Relaxed structures: amorphous SiO2/HfO2 with an oxide layer of 75% Nb and 25% Ra

Each slab has the added oxide between SiO2 below and HfO2 above. Learned potentials melted, quenched and relaxed it. DFT then relaxed only its middle, for up to 12 steps.

A slab (Hf24Nb6O113Ra2Si24), relaxed in r2SCAN:
169
Lattice="10.5 0 0 0 10.5 0 0 0 30" pbc="T T F"
O 0.493 5.216 5.237
O 2.573 7.153 5.425
O 10.473 7.84 5.68
O 10.097 2.412 5.84
Si 1.056 6.641 5.862
O 5.292 7.533 5.944
O 3.752 9.564 5.977
O 7.954 8.522 6.09
Si 0.107 3.94 6.229
O 7.368 5.939 6.305
Si 3.743 7.962 6.277
O 5.491 1.182 6.443
Si 6.806 7.455 6.56
Si 9.496 8.738 6.632
O 10.063 10.273 6.567
O 2.925 1.389 6.716
Si 4.159 0.345 6.869
Si 9.605 1.288 6.949
O 1.523 3.655 6.933
O 8.011 1.134 6.977
O 6.892 3.44 7.097
O 9.396 4.462 7.167
Si 7.82 4.749 7.33
Si 6.64 1.864 7.374
O 1.114 6.364 7.454
Si 2.595 2.684 7.606
O 3.295 7.754 7.841
O 3.906 3.559 7.926
O 6.683 7.696 8.172
O 9.544 8.254 8.193
O 10.08 1.79 8.443
O 5.128 5.672 8.394
O 4.412 10.347 8.405
Si 2.109 6.927 8.586
O 7.615 5.301 8.848
O 6.284 1.548 8.94
O 2.072 2.208 9.043
Si 4.027 4.717 9.046
Si 6.416 6.373 9.056
O 2.698 5.608 9.314
Si 5.289 0.463 9.622
Si 10.144 7.776 9.622
O 1.272 7.854 9.585
Si 0.604 1.955 9.667
O 9.714 6.284 10.097
O 6.301 9.904 10.312
O 0.281 3.265 10.535
O 4.46 4.185 10.472
O 0.465 0.663 10.64
O 6.466 6.781 10.627
O 9.696 8.848 10.732
O 4.356 1.043 10.832
Si 9.954 10.232 11.488
Si 9.439 5.62 11.578
O 8.456 0.355 11.695
Si 6.994 10.102 11.76
Si 0.828 3.676 12.012
Si 3.895 4.09 11.978
O 8.543 4.294 11.968
O 2.417 3.398 12.08
Si 7.064 7.088 12.132
O 0.42 5.249 12.184
O 8.653 6.801 12.338
Si 4.735 1.391 12.393
O 7.004 8.675 12.463
O 4.939 2.994 12.561
O 6.142 0.638 12.657
O 3.773 5.452 12.783
O 0.043 10.019 12.992
O 0.063 2.783 13.121
O 6.272 6.204 13.189
O 3.657 1.051 13.551
Hf 8.702 3.259 13.676
O 4.449 8.13 14.191
Nb 4.636 6.391 14.273
O 7.005 2.486 14.533
Nb 10.397 0.188 14.759
Nb 3.261 2.313 15.025
O 1.456 1.01 15.106
O 9.289 1.702 15.085
O 4.645 3.533 15.197
O 8.433 4.558 15.175
O 5.692 0.086 15.388
O 1.924 3.702 15.391
O 8.532 9.916 15.424
O 3.019 6.205 15.479
Nb 7.188 0.85 15.734
O 5.71 5.871 15.773
Hf 6.455 4.043 15.946
O 0.468 5.808 16.009
Si 1.964 5.185 16.097
O 0.262 9.401 16.201
Ra 3.405 9.244 16.321
O 8.428 7.457 16.456
O 3.496 1.548 16.584
Hf 9.146 5.657 16.727
O 6.723 2.24 17.089
Nb 9.098 9.002 17.206
O 7.343 9.999 17.529
O 7.375 5.004 17.568
O 2.178 4.908 17.709
Ra 1.041 2.316 17.808
O 10.307 7.77 18.332
O 9.988 4.751 18.412
O 9.863 10.477 18.547
O 2.249 0.206 18.699
O 5.044 7.749 18.743
O 5.05 0.464 18.802
O 2.29 7.714 18.82
O 5.342 4.026 18.91
Hf 1.079 6.061 19.006
Hf 6.295 2.14 19.119
Hf 6.426 5.986 19.108
O 7.552 7.876 19.109
Nb 6.363 9.29 19.194
Hf 1.053 9.278 19.315
O 8.173 2.528 19.599
O 2.782 2.488 20.012
O 7.307 0.19 20.11
Hf 3.594 0.61 20.269
O 7.7 5.325 20.343
O 2.699 5.7 20.255
Hf 9.213 0.744 20.393
Hf 3.902 4.07 20.388
Hf 9.265 4.197 20.352
Hf 3.729 7.588 20.359
O 0.124 5.668 20.745
O 2.619 9.322 20.742
O 5.199 2.287 20.833
O 10.381 2.372 20.778
O 5.144 5.958 20.765
O 5.19 9.254 20.792
O 10.401 9.624 20.872
O 3.984 0.616 22.48
O 9.235 0.613 22.476
O 3.984 4.119 22.482
O 9.236 4.114 22.472
O 3.984 7.615 22.483
O 9.233 7.613 22.473
O 1.264 0.612 22.679
O 6.514 0.612 22.666
O 1.266 4.111 22.676
O 6.515 4.112 22.667
O 1.265 7.614 22.678
O 6.511 7.61 22.674
Hf 0.152 2.362 22.961
Hf 5.399 2.361 22.957
Hf 0.152 5.862 22.958
Hf 5.397 5.86 22.965
Hf 0.151 9.361 22.961
Hf 5.399 9.362 22.96
Hf 2.739 0.612 24.067
Hf 7.985 0.61 24.058
Hf 2.737 4.112 24.069
Hf 7.987 4.109 24.057
Hf 2.737 7.612 24.069
Hf 7.988 7.608 24.059
O 4.035 2.365 24.434
O 9.283 2.365 24.432
O 4.034 5.863 24.444
O 9.283 5.859 24.429
O 4.036 9.364 24.438
O 9.284 9.358 24.432
O 1.592 2.362 24.493
O 6.841 2.36 24.481
O 1.591 5.863 24.488
O 6.842 5.858 24.487
O 1.593 9.363 24.492
O 6.843 9.363 24.482

A slab (Hf24Nb6O113Ra2Si24), relaxed in r2SCAN:
169
Lattice="10.5 0 0 0 10.5 0 0 0 30" pbc="T T F"
O 1.396 0.926 5.37
O 4.021 1.155 5.411
O 2.792 8.955 5.416
O 6.609 2.054 5.565
O 0.823 3.657 5.675
Si 2.76 0.124 5.83
O 9.337 1.757 5.817
O 4.731 3.863 5.94
O 4.261 6.503 5.867
Si 0.438 2.083 6.06
Si 5.057 2.26 6.098
Si 2.963 7.455 6.247
O 1.676 6.366 6.264
O 9.622 5.495 6.476
Si 7.914 2.068 6.57
Si 0.707 5.04 6.614
Si 5.08 5.308 6.665
O 6.716 5.609 6.678
Si 8.201 5.135 7.247
O 8.079 3.522 7.274
O 2.84 0.066 7.449
O 0.707 1.94 7.642
O 5.08 1.998 7.71
O 3.342 8.028 7.724
O 7.493 1.018 7.761
O 5.368 9.921 8.024
O 1.086 4.467 8.126
O 4.499 5.243 8.194
Si 3.788 9.513 8.217
Si 6.01 0.874 8.44
O 8.447 5.785 8.704
Si 0.792 3.009 8.845
O 9.454 8.231 9.283
O 9.902 2.971 9.652
Si 4.297 5.529 9.799
O 3.4 9.645 9.757
O 9.632 0.367 9.882
O 1.953 2.824 9.916
Si 8.925 6.786 9.863
O 6.178 0.827 10.043
O 2.741 5.305 10.229
O 4.687 7.017 10.3
Si 9.892 9.354 10.387
Si 9.549 1.783 10.691
O 5.113 4.518 10.807
O 7.632 6.992 10.814
O 0.955 9.158 10.807
O 10.11 6.327 10.854
Si 2.101 4.037 10.994
Si 2.507 9.562 11.076
O 8.077 2.158 11.212
Si 6.697 1.367 11.489
O 8.843 9.141 11.631
O 6.034 8.746 11.731
O 2.572 0.498 11.798
Si 4.748 7.748 11.76
O 0.114 1.665 11.898
O 0.795 4.391 11.861
Si 7.553 8.186 11.914
O 5.503 2.275 12.004
O 3.096 3.342 12.041
O 3.336 8.524 12.033
Si 4.696 3.627 12.112
Si 0.24 5.871 12.281
O 7.02 0.432 12.782
O 1.48 6.744 12.792
O 4.948 6.76 13.034
Nb 1.539 1.337 13.149
O 9.587 5.809 13.444
O 7.688 7.629 13.418
O 4.838 4.119 13.64
O 0.941 10.206 13.842
O 3.134 1.798 14.135
O 0.517 2.574 14.306
Si 8.336 6.425 14.281
O 7.233 5.244 14.413
Hf 2.213 7.422 14.541
O 8.907 9.857 14.506
Nb 7.338 0.527 14.69
Nb 5.426 5.86 14.705
O 6.141 2.066 14.882
O 0.254 7.896 14.919
Si 10.407 9.481 14.895
O 3.305 8.996 15.07
O 3.546 6.127 15.177
Nb 4.368 2.666 15.299
O 1.208 5.37 15.398
O 6.232 9.878 15.55
O 8.557 7.009 15.824
Nb 0.574 3.475 15.916
O 8.463 1.444 15.996
O 5.916 7.111 15.957
O 4.969 4.36 16.131
O 2.583 3.406 16.233
O 9.522 4.484 16.356
O 0.321 9.932 16.38
Hf 4.359 9.804 16.494
O 4.33 1.31 16.581
Hf 10.379 6.383 16.611
O 1.948 7.278 16.837
Hf 2.901 5.272 16.926
O 0.368 2.103 17.132
Nb 9.573 0.624 17.421
Hf 7.223 7.903 17.511
Ra 7.238 3.493 17.572
O 8.145 9.814 17.711
O 1.001 4.993 18.02
O 5.449 8.889 18.018
O 3.095 9.762 18.089
O 10.191 7.459 18.244
O 7.202 6.095 18.337
Hf 1.394 8.551 18.37
O 3.88 5.064 18.598
O 0.318 10.191 18.753
O 6.35 1.462 18.992
O 9.023 1.491 18.969
O 7.559 8.291 19.593
O 2.655 7.678 19.717
Hf 7.414 10.493 19.7
Hf 4.218 9.1 19.758
Hf 0.401 4.643 19.936
O 0.747 2.759 19.977
Ra 4.06 2.258 20.052
Hf 3.866 6.024 20.326
Hf 7.215 6.456 20.319
O 5.239 7.483 20.277
Hf 0.321 0.86 20.39
O 9.021 5.202 20.569
O 5.546 10.194 20.74
O 2.129 10.436 20.73
O 2.127 5.021 20.814
O 5.639 5.032 20.777
O 9.093 10.384 20.877
O 0.331 1.102 22.454
O 3.841 1.102 22.456
O 7.33 1.102 22.457
O 0.335 6.353 22.454
O 3.839 6.351 22.455
O 7.333 6.352 22.455
O 0.335 3.822 22.643
O 3.837 3.821 22.645
O 7.339 3.822 22.647
O 0.331 9.073 22.657
O 3.834 9.072 22.654
O 7.329 9.071 22.656
Hf 2.087 4.936 22.932
Hf 5.587 4.939 22.932
Hf 9.086 4.936 22.933
Hf 2.083 10.184 22.938
Hf 5.582 10.189 22.943
Hf 9.079 10.185 22.94
Hf 0.333 2.349 24.037
Hf 3.835 2.35 24.039
Hf 7.335 2.35 24.041
Hf 0.332 7.595 24.043
Hf 3.833 7.596 24.043
Hf 7.329 7.596 24.044
O 2.083 1.05 24.41
O 5.583 1.054 24.42
O 9.08 1.05 24.413
O 2.083 6.297 24.41
O 5.584 6.299 24.414
O 9.083 6.299 24.412
O 2.084 3.492 24.457
O 5.586 3.496 24.458
O 9.088 3.494 24.463
O 2.083 8.739 24.466
O 5.58 8.743 24.472
O 9.079 8.74 24.468

A slab (Hf24Nb6O113Ra2Si24), relaxed in r2SCAN:
169
Lattice="10.5 0 0 0 10.5 0 0 0 30" pbc="T T F"
O 1.267 0.123 5.288
O 0.49 7.967 5.393
O 6.557 0.323 5.483
O 2.345 2.781 5.46
O 9.202 10.196 5.529
O 3.813 0.568 5.6
O 9.549 5.747 5.781
Si 2.338 1.19 5.918
O 1.743 5.409 5.945
O 5.148 8.707 5.889
Si 0.176 9.542 5.86
O 7.135 4.186 6.106
Si 5.132 10.328 6.145
O 4.388 4.452 6.173
Si 0.481 6.482 6.178
O 7.004 6.656 6.202
Si 2.765 4.144 6.315
Si 7.849 10.387 6.413
Si 8.097 5.47 6.482
Si 6.256 7.944 6.82
Si 5.749 4.013 6.997
O 7.51 8.94 7.084
O 1.971 1.234 7.501
O 0.181 9.492 7.474
O 5.652 2.505 7.551
O 7.8 0.941 7.675
O 5.297 0.058 7.771
O 0.517 6.892 7.752
O 2.685 3.723 7.886
O 8.501 5.274 8.057
O 5.387 7.601 8.151
Si 6.307 1.23 8.322
O 5.978 4.854 8.387
Si 0.326 8.301 8.543
Si 2.272 2.344 8.631
O 1.702 8.577 9.324
O 3.621 2.102 9.507
O 9.556 8.556 9.511
Si 8.928 5.054 9.642
O 1.159 2.132 9.82
O 10.265 4.147 9.761
Si 5.277 7.632 9.759
O 6.285 1.159 9.931
Si 6.131 4.849 9.989
O 5.923 9.027 10.182
O 7.635 4.313 10.309
O 3.781 7.457 10.334
O 6.102 6.406 10.423
Si 0.879 3.507 10.722
O 4.995 3.995 10.733
O 2.375 4.161 10.705
O 9.353 6.245 10.668
Si 2.375 8.133 10.724
Si 3.668 3.101 10.826
O 0.126 0.075 10.893
Si 9.477 9.481 10.865
Si 6.492 10.34 10.875
O 8.069 10.204 11.07
O 1.342 7.055 11.392
O 2.606 9.446 11.647
Hf 1.773 0.716 11.772
Si 10.274 6.938 11.828
O 3.321 2.075 12.016
O 9.672 8.418 12.086
O 0.569 3.028 12.225
O 5.718 10.435 12.293
O 6.149 3.178 12.959
O 8.711 2.873 13.14
O 10.221 6.147 13.242
O 0.87 0.866 13.495
Si 7.513 3.788 13.707
O 7.746 5.359 13.776
Si 6.002 10.022 13.825
O 7.504 9.427 13.946
Nb 10.327 2.343 14.012
Si 5.664 2.491 14.347
O 5.856 0.932 14.631
O 4.929 9.067 14.601
O 9.304 0.991 14.909
O 4.232 2.963 14.913
Nb 9.223 6.104 14.887
O 3.056 0.419 14.977
O 9.933 8.111 15.04
O 6.891 3.244 15.187
O 9.568 4.139 15.251
Nb 8.86 9.697 15.302
O 1.199 2.695 15.484
Nb 2.908 2.04 15.92
O 7.838 6.892 15.99
Nb 3.811 9.467 16.135
O 2.359 8.365 16.16
O 10.492 6.061 16.438
O 7.538 9.8 16.558
Hf 0.579 7.939 16.974
O 10.02 9.665 17.077
O 3.582 0.611 17.315
Hf 10.132 4.014 17.294
O 4.993 8.521 17.307
O 9.589 2.122 17.444
O 3.256 3.255 17.357
Hf 6.871 7.877 17.478
Ra 6.109 3.918 17.635
Hf 8.789 0.592 18.408
O 8.692 4.71 18.379
O 1.11 4.567 18.625
O 6.986 1.483 18.693
O 6.728 6.349 18.723
O 0.795 7.325 18.818
O 7.547 9.023 18.936
O 2.549 9.274 19.029
O 1.682 2.009 19.228
Nb 2.952 3.796 19.228
O 3.839 5.335 19.206
Hf 3.182 0.609 19.467
O 4.373 2.556 19.721
O 9.919 9.592 19.83
O 9.334 1.51 20.048
Hf 8.048 5.341 20.254
O 4.824 0.126 20.391
Hf 0.69 5.718 20.368
Ra 4.675 7.701 20.387
Hf 1.152 8.858 20.365
Hf 6.189 1.624 20.504
O 9.568 6.877 20.632
Hf 0.347 2.397 20.703
O 9.837 4.189 20.709
Hf 8.332 8.767 20.706
O 7.052 3.683 20.875
O 1.969 3.921 21.01
O 1.869 0.189 21.079
O 1.982 7.14 21.123
O 7.202 7.129 21.136
O 7.4 0.062 21.155
O 0.64 1.924 22.736
O 5.886 1.929 22.742
O 0.632 5.428 22.74
O 5.884 5.423 22.727
O 0.633 8.918 22.742
O 5.887 8.919 22.735
O 3.164 1.922 22.935
O 8.413 1.926 22.93
O 3.158 5.423 22.929
O 8.411 5.426 22.939
O 3.161 8.921 22.93
O 8.412 8.927 22.943
Hf 2.049 0.172 23.221
Hf 7.3 0.176 23.226
Hf 2.048 3.673 23.22
Hf 7.297 3.676 23.22
Hf 2.043 7.173 23.224
Hf 7.299 7.175 23.22
Hf 4.633 1.923 24.325
Hf 9.884 1.925 24.319
Hf 4.634 5.423 24.312
Hf 9.882 5.425 24.327
Hf 4.633 8.92 24.317
Hf 9.884 8.924 24.329
O 0.677 0.175 24.692
O 3.486 0.171 24.748
O 5.926 0.172 24.693
O 0.677 3.676 24.692
O 3.486 3.674 24.746
O 5.927 3.68 24.692
O 8.735 3.673 24.749
O 0.676 7.175 24.702
O 3.486 7.173 24.744
O 5.926 7.169 24.688
O 8.737 0.181 24.754
O 8.734 7.176 24.754

A slab (Hf24Nb6O113Ra2Si24), relaxed in r2SCAN:
169
Lattice="10.5 0 0 0 10.5 0 0 0 30" pbc="T T F"
O 7.506 3.908 5.249
O 5.923 6.235 5.439
O 10.264 2.8 5.527
Si 8.931 3.667 6.035
Si 6.281 4.722 6.01
O 4.933 3.802 6.082
O 3.517 6.931 6.068
O 5.306 8.948 6.081
O 1.143 0.468 6.157
O 2.437 2.69 6.163
O 9.44 5.187 6.345
Si 5.055 7.336 6.304
O 4.754 1.205 6.374
Si 0.943 2.064 6.442
O 1.452 8.335 6.563
Si 3.985 2.627 6.711
O 1.377 5.684 6.888
Si 4.836 10.209 7.039
Si 2.263 7.018 7.071
Si 1.723 9.815 7.141
O 8.547 2.899 7.418
O 6.855 5.044 7.5
O 3.308 9.922 7.467
Si 10.419 5.594 7.566
O 5.298 7.05 7.892
O 0.447 2.175 8.011
O 3.798 2.827 8.316
O 10.167 6.987 8.343
O 5.816 10.239 8.345
Si 6.586 6.3 8.484
O 7.691 7.498 8.549
Si 9.658 3 8.597
O 1.031 9.946 8.563
O 10.247 4.505 8.749
O 2.628 7.058 8.651
Si 9.056 7.46 9.468
Si 5.876 0.192 9.883
Si 3.925 2.5 9.878
O 6.171 5.813 9.949
O 9.289 2.434 10.015
Si 1.247 9.576 10.126
O 4.523 1.022 10.173
O 7.089 1.188 10.236
Si 2.265 7.457 10.17
O 0.702 8.002 10.342
O 8.74 8.856 10.356
O 2.814 9.008 10.403
O 4.755 3.692 10.541
O 9.012 6.269 10.534
O 2.513 2.488 10.67
O 6.087 9.363 10.814
Si 7.998 2.315 10.951
Si 5.944 4.654 11.03
O 7.272 3.735 11.061
O 0.643 0.077 11.188
O 2.653 6.466 11.393
Si 7.542 8.887 11.484
O 0.343 5.383 12.247
O 7.383 7.48 12.226
Si 2.531 2.608 12.283
O 8.544 1.92 12.398
O 5.588 5.291 12.458
Nb 9.121 6.315 12.465
Si 1.874 5.594 12.578
O 7.699 9.987 12.666
Si 0.947 0.25 12.821
O 2.59 4.154 12.751
O 1.281 1.854 12.915
O 3.922 2.005 12.958
Ra 4.233 8.548 13.204
O 2.089 9.785 13.291
Si 8.564 0.652 13.382
O 8.152 5.065 13.46
O 9.753 7.53 13.584
O 10.052 0.102 13.65
O 2.136 6.271 14.045
Nb 6.406 5.171 14.266
O 5.984 3.406 14.582
O 7.857 1.086 14.751
Nb 4.334 2.283 14.792
O 4.982 6.388 14.899
O 2.726 1.46 15.382
O 5.336 0.956 15.582
O 3.751 3.889 15.722
Nb 2.576 5.339 15.721
O 7.274 5.92 15.803
Ra 9.459 7.731 16.226
Nb 7.104 1.085 16.51
O 1.165 4.669 16.628
O 3.156 6.601 16.893
Hf 5.677 6.754 16.889
Nb 2.371 0.464 16.987
O 3.802 9.704 16.994
O 0.933 9.868 17.002
O 8.295 10.303 17.023
O 7.463 2.749 17.106
O 6.565 8.4 17.187
O 1.985 2.11 18.11
O 6.649 5.624 18.321
O 0.841 7.301 18.282
O 6.114 0.494 18.427
O 9.645 2.57 18.515
O 9.571 5.093 18.508
Hf 0.739 3.772 18.614
Hf 7.899 3.955 18.75
O 3.196 4.472 18.69
O 4.68 7.143 18.702
Hf 7.69 9.489 18.876
O 2.631 10.482 18.936
O 5.789 3.338 19.026
Hf 2.546 6.49 19.031
Hf 4.41 9.29 18.963
O 9.637 10.173 19.108
O 8.318 7.618 19.288
Hf 0.935 9.166 19.251
Si 4.433 4.018 19.625
O 2.834 8.269 19.806
O 6.117 8.677 19.977
O 1.1 5.356 20.125
Hf 9.793 6.482 20.111
Hf 6.35 6.685 20.075
Hf 9.594 1.395 20.204
Hf 2.453 1.514 20.26
Hf 6.043 1.585 20.253
O 7.861 2.625 20.289
O 0.839 2.722 20.398
O 4.451 0.178 20.614
O 7.733 0.198 20.622
O 4.1 2.717 20.554
O 4.711 5.324 20.569
O 7.938 5.377 20.628
O 0.917 0.204 20.744
O 0.292 8.058 20.671
O 2.632 1.304 22.336
O 6.132 1.308 22.336
O 9.633 1.303 22.337
O 2.631 6.552 22.32
O 6.128 6.556 22.319
O 9.634 6.552 22.323
O 2.631 4.022 22.52
O 6.133 4.027 22.523
O 9.636 4.022 22.518
O 2.631 9.277 22.527
O 6.133 9.281 22.53
O 9.631 9.277 22.527
Hf 0.884 5.139 22.802
Hf 4.381 5.138 22.801
Hf 7.885 5.139 22.799
Hf 0.882 10.391 22.819
Hf 4.382 10.391 22.818
Hf 7.883 10.393 22.82
Hf 2.632 2.554 23.918
Hf 6.133 2.557 23.918
Hf 9.634 2.557 23.917
Hf 2.631 7.798 23.909
Hf 6.131 7.799 23.909
Hf 9.631 7.8 23.91
O 0.885 1.257 24.295
O 4.383 1.257 24.294
O 7.883 1.259 24.295
O 0.882 3.701 24.336
O 4.381 3.7 24.334
O 7.885 3.701 24.333
O 0.885 6.503 24.279
O 4.38 6.502 24.277
O 7.88 6.504 24.273
O 0.88 8.944 24.34
O 4.38 8.943 24.338
O 7.882 8.945 24.342

A slab (Hf24Nb6O113Ra2Si24), relaxed in r2SCAN:
169
Lattice="10.5 0 0 0 10.5 0 0 0 30" pbc="T T F"
O 0.204 5.249 5.313
O 2.096 7.242 5.447
O 9.776 2.42 5.568
O 7.091 1.838 5.714
O 10 7.893 5.669
O 7.37 8.236 5.652
O 4.869 7.239 5.782
O 8.949 10.359 5.777
Si 0.604 6.722 5.934
Si 8.625 1.405 6.2
Si 10.411 3.842 6.15
O 4.255 3.054 6.318
Si 3.409 7.758 6.291
Si 8.78 8.806 6.25
O 3.461 9.398 6.316
Si 6.324 7.329 6.504
Si 5.748 2.313 6.601
O 1.421 3.504 6.733
O 7.015 5.874 6.693
O 5.224 0.851 7.122
O 9.135 4.276 7.063
Si 2.862 2.906 7.24
Si 3.783 0.12 7.347
O 2.651 1.291 7.309
O 6.499 3.457 7.473
Si 7.624 4.631 7.517
O 0.657 6.54 7.551
O 8.755 1.414 7.843
O 3.221 7.095 7.769
O 8.639 8.682 7.899
O 6.136 8.044 7.968
Si 1.826 6.92 8.593
O 3.176 3.6 8.698
O 3.758 9.966 8.808
Si 7.291 8.768 8.858
O 7.843 4.937 9.081
O 7.026 10.352 9.106
Si 8.212 0.98 9.313
O 1.648 8.357 9.36
O 2.159 5.792 9.699
O 7.652 2.346 9.994
Si 2.878 9.25 9.976
Si 2.678 4.299 10.059
O 7.519 7.898 10.166
O 9.357 0.308 10.286
Si 7.937 3.924 10.33
O 3.96 8.27 10.689
O 1.422 3.625 10.812
O 9.439 4.097 10.825
O 3.891 4.094 11.132
O 2.297 10.231 11.148
O 6.912 4.389 11.488
Si 0.239 4.255 11.729
Si 7.502 8.036 11.771
Si 9.397 10.258 11.833
O 7.968 9.551 12.118
O 0.518 5.793 12.202
Si 4.47 8.233 12.214
O 10.441 9.011 12.217
O 6.012 7.875 12.307
O 3.366 1.712 12.364
O 8.529 6.932 12.356
Si 3.861 3.226 12.518
Si 2.852 0.206 12.632
O 9.693 0.965 12.822
O 3.755 6.971 12.943
Si 6.773 3.86 13.008
O 4.06 9.624 12.958
O 5.349 3.099 13.146
O 0.083 3.381 13.055
Nb 10.267 7.37 13.166
O 7.994 2.898 13.379
O 2.946 4.069 13.576
Si 9.496 2.342 13.664
O 1.892 0.22 13.934
O 6.663 5.08 14.068
Nb 2.774 5.917 14.108
O 1.313 7.037 14.335
O 7.443 0.229 14.623
O 9.355 7.625 14.732
O 6.989 7.883 14.967
O 9.863 2.229 15.204
Nb 7.701 6.137 15.283
Nb 8.187 9.465 15.532
O 9.173 4.984 15.59
O 3.665 5.96 15.619
Nb 1.267 0.33 15.822
O 10.02 10.092 15.842
Ra 4.886 3.543 16.502
O 2.053 1.814 16.639
Ra 4.741 8.453 16.564
O 2.147 9.507 16.64
Nb 9.152 3.311 16.816
O 6.839 5.83 16.83
O 7.495 2.529 17.027
O 7.248 9.461 17.088
O 10.277 2.398 17.834
O 8.842 4.485 18.383
O 3.623 4.558 18.479
O 3.17 0.445 18.735
O 3.325 7.579 18.677
O 0.685 0.311 18.759
O 5.88 0.559 18.826
Hf 1.804 2.083 18.819
O 0.815 7.488 18.833
O 5.985 7.584 18.805
O 8.497 7.552 18.768
O 8.414 0.492 18.905
O 6.204 3.989 18.873
O 1.106 4.13 18.921
Hf 7.192 2.121 19.145
Hf 7.317 5.869 19.071
Hf 2.018 9.233 19.116
Hf 2.151 5.856 19.202
Hf 7.335 9.265 19.187
O 3.435 2.442 20.155
Hf 9.994 4.081 20.234
Hf 9.86 0.531 20.312
Hf 4.506 0.599 20.297
Hf 4.649 4.108 20.25
Hf 9.893 7.512 20.303
Hf 4.642 7.582 20.342
O 8.719 2.461 20.415
O 8.739 5.735 20.539
O 8.773 9.246 20.631
O 3.459 9.277 20.581
O 0.736 2.201 20.655
O 3.473 5.839 20.688
O 6.021 5.832 20.71
O 5.922 2.269 20.78
O 0.763 5.809 20.785
O 0.772 9.274 20.764
O 5.995 9.296 20.769
O 4.848 0.543 22.429
O 10.099 0.544 22.428
O 4.848 4.043 22.43
O 10.098 4.042 22.425
O 4.848 7.542 22.427
O 10.097 7.548 22.427
O 2.127 0.547 22.622
O 7.377 0.54 22.627
O 2.127 4.046 22.624
O 7.375 4.039 22.624
O 2.126 7.548 22.619
O 7.376 7.544 22.625
Hf 1.012 2.296 22.91
Hf 6.261 2.29 22.914
Hf 1.012 5.798 22.907
Hf 6.262 5.792 22.912
Hf 1.009 9.297 22.908
Hf 6.261 9.293 22.913
Hf 3.595 0.544 24.014
Hf 8.849 0.542 24.015
Hf 3.598 4.045 24.015
Hf 8.849 4.041 24.011
Hf 3.596 7.546 24.011
Hf 8.848 7.545 24.013
O 2.45 2.297 24.439
O 4.893 2.293 24.387
O 7.702 2.293 24.441
O 10.143 2.296 24.384
O 2.452 5.798 24.434
O 4.894 5.797 24.387
O 7.704 5.792 24.436
O 10.145 5.797 24.381
O 2.445 9.297 24.438
O 4.886 9.293 24.381
O 7.697 9.293 24.446
O 10.14 9.297 24.383
